Relaxed surfaces of N2Hf4TlHgCd2 (C2/m)

Miller indices refer to the conventional cell with roughly a = 11.2 Å, b = 6.5 Å, c = 9.3 Å, beta = 90.1°. A slab's termination, or an adsorbate's site, needn't be the most stable one. Unless it was free, the lattice is the bulk crystal's, which may come from another functional.

A (001) slab (4 Cd, 8 Hf, 2 Hg, 4 N and 2 Tl atoms), relaxed in RPBE:
20
Lattice="6.6302 0 0 -3.3159 5.7415 0 0 0 22.433" pbc="T T F"
Tl 3.33 1.905 7.276
Cd -0.001 1.935 7.511
Cd 1.639 4.774 7.511
Hg -1.624 4.765 7.61
Hf 1.659 0.968 9.986
Hf 4.971 0.958 9.994
Hf 0.008 3.823 9.99
Hf 3.306 3.82 9.986
N 0 0 11.217
N 3.315 0 11.217
N -1.658 2.871 11.217
N 1.657 2.871 11.217
Hf 0.009 1.921 12.447
Hf 3.306 1.919 12.443
Hf -1.657 4.784 12.44
Hf 1.655 4.773 12.447
Hg 4.938 0.977 14.823
Cd 1.676 0.967 14.922
Cd 3.315 3.807 14.922
Tl -0.016 3.836 15.157

A (001) slab with O added as an adsorbate (4 Cd, 8 Hf, 2 Hg, 4 N, 1 O and 2 Tl atoms), relaxed in RPBE with the first 12 atoms held:
21
Lattice="3.3143 5.7415 0 -6.6302 0 0 0 0 22.433" pbc="T T F"
Tl -3.3 1.905 6.026
Cd -0.001 1.935 6.261
Cd 1.639 4.774 6.261
Hg -1.624 4.765 6.36
Hf -4.971 0.968 8.736
Hf -1.659 0.958 8.744
Hf -3.325 3.82 8.736
Hf 0.008 3.823 8.74
N -3.315 0 9.967
N 0 0 9.967
N -1.658 2.871 9.967
N 1.657 2.871 9.967
Hf -3.315 1.914 11.192
Hf 0.005 1.923 11.206
Hf -1.651 4.78 11.165
Hf 1.651 4.775 11.206
Hg -1.664 0.961 13.555
Cd -4.923 0.929 13.679
Cd -3.267 3.798 13.679
Tl 0.165 3.732 13.934
O -1.671 4.792 14.802

A (001) slab with O added as an adsorbate (4 Cd, 8 Hf, 2 Hg, 4 N, 1 O and 2 Tl atoms), relaxed in RPBE with the first 12 atoms held:
21
Lattice="3.3143 5.7415 0 -6.6302 0 0 0 0 22.433" pbc="T T F"
Tl -3.3 1.905 6.026
Cd -0.001 1.935 6.261
Cd 1.639 4.774 6.261
Hg -1.624 4.765 6.36
Hf -4.971 0.968 8.736
Hf -1.659 0.958 8.744
Hf -3.325 3.82 8.736
Hf 0.008 3.823 8.74
N -3.315 0 9.967
N 0 0 9.967
N -1.658 2.871 9.967
N 1.657 2.871 9.967
Hf -3.328 1.921 11.156
Hf 0.01 1.935 11.196
Hf -1.645 4.777 11.19
Hf 1.644 4.765 11.196
Hg -1.641 0.946 13.531
Cd -4.952 0.945 13.692
Cd -3.292 3.814 13.692
Tl -0.009 3.832 13.846
O -3.307 1.908 14.789
